Relaxed crystal structures

Tl2PtSe2 (Pbam), relaxed in r2SCAN+rVV10:
{"group": "Pbam", "cell": {"a": 11.551, "b": 6.017, "c": 3.713}, "sites": [["Pt", "2a", 0, 0, 0], ["Se", "4h", 0.1094, 0.1777, 0.5], ["Tl", "4g", 0.1541, 0.6159, 0]]}

NbSe2I2 (C2/m), relaxed in r2SCAN+rVV10:
{"group": "C2/m", "cell": {"a": 7.182, "b": 12.072, "c": 7.472, "beta": 109.95}, "sites": [["Nb", "4g", 0, 0.1211, 0], ["Se", "4i", 0.3208, 0, 0.1243], ["Se", "4i", 0.1267, 0, 0.3121], ["I", "8j", 0.2648, 0.2969, 0.2355]]}

Tl2CaSe2 (R-3m), relaxed in r2SCAN+rVV10:
{"group": "R-3m", "cell": {"a": 4.251, "c": 28.501}, "sites": [["Ca", "3a", 0, 0, 0], ["Se", "6c", 0, 0, 0.3918], ["Tl", "6c", 0, 0, 0.7869]]}

Sb2TeSe2 (Pnma), relaxed in r2SCAN+rVV10:
{"group": "Pbnm", "cell": {"a": 11.882, "b": 12.667, "c": 4.09}, "sites": [["Sb", "4c", 0.3211, 0.0297, 0.25], ["Sb", "4c", 0.0363, 0.1355, 0.75], ["Se", "4c", 0.8739, 0.0514, 0.25], ["Se", "4c", 0.1853, 0.1986, 0.25], ["Te", "4c", 0.4482, 0.1347, 0.75]]}

Ge2AsSe2 (R3m), relaxed in r2SCAN+rVV10:
{"group": "R3m", "cell": {"a": 3.843, "c": 53.913}, "sites": [["As", "3a", 0, 0, 0], ["As", "3a", 0, 0, 0.6901], ["Ge", "3a", 0, 0, 0.3936], ["Se", "3a", 0, 0, 0.085], ["Ge", "3a", 0, 0, 0.7937], ["Se", "3a", 0, 0, 0.4854], ["Ge", "3a", 0, 0, 0.1944], ["Se", "3a", 0, 0, 0.8861], ["Ge", "3a", 0, 0, 0.5955], ["Se", "3a", 0, 0, 0.2869]]}

Ge2AsSe2 (R-3m), relaxed in r2SCAN+rVV10:
{"group": "R-3m", "cell": {"a": 3.797, "c": 56.032}, "sites": [["As", "6c", 0, 0, 0.3447], ["Ge", "6c", 0, 0, 0.047], ["Se", "6c", 0, 0, 0.7374], ["Ge", "6c", 0, 0, 0.4487], ["Se", "6c", 0, 0, 0.1394]]}

Tl2SnSe2 (R-3m), relaxed in r2SCAN+rVV10:
{"group": "R-3m", "cell": {"a": 4.326, "c": 27.419}, "sites": [["Sn", "3a", 0, 0, 0], ["Se", "6c", 0, 0, 0.3938], ["Tl", "6c", 0, 0, 0.7889]]}

Bi2OSe2 (C2/m), relaxed in r2SCAN+rVV10:
{"group": "C2/m", "cell": {"a": 11.423, "b": 4.197, "c": 10.855, "beta": 102.9}, "sites": [["Bi", "4i", 0.1119, 0, 0.3799], ["Bi", "4i", 0.2018, 0, 0.8674], ["O", "4i", 0.246, 0, 0.0688], ["Se", "4i", 0.3512, 0, 0.4079], ["Se", "4i", 0.4256, 0, 0.8076]]}

Bi2OSe2 (P4/nmm), relaxed in optB86b-vdW:
{"group": "P4/nmm", "origin": 2, "cell": {"a": 4.059, "c": 14.694}, "sites": [["O", "2a", 0.75, 0.25, 0], ["Bi", "2c", 0.25, 0.25, 0.0842], ["Bi", "2c", 0.25, 0.25, 0.6358], ["Se", "2c", 0.25, 0.25, 0.4027], ["Se", "2c", 0.25, 0.25, 0.8171]]}

Sb2TeSe2 (Pnma), relaxed in r2SCAN+rVV10:
{"group": "Pbnm", "cell": {"a": 11.754, "b": 12.266, "c": 4.085}, "sites": [["Sb", "4c", 0.3381, 0.0332, 0.25], ["Sb", "4c", 0.0506, 0.1489, 0.75], ["Te", "4c", 0.8631, 0.0656, 0.25], ["Se", "4c", 0.2026, 0.2103, 0.25], ["Se", "4c", 0.4523, 0.128, 0.75]]}
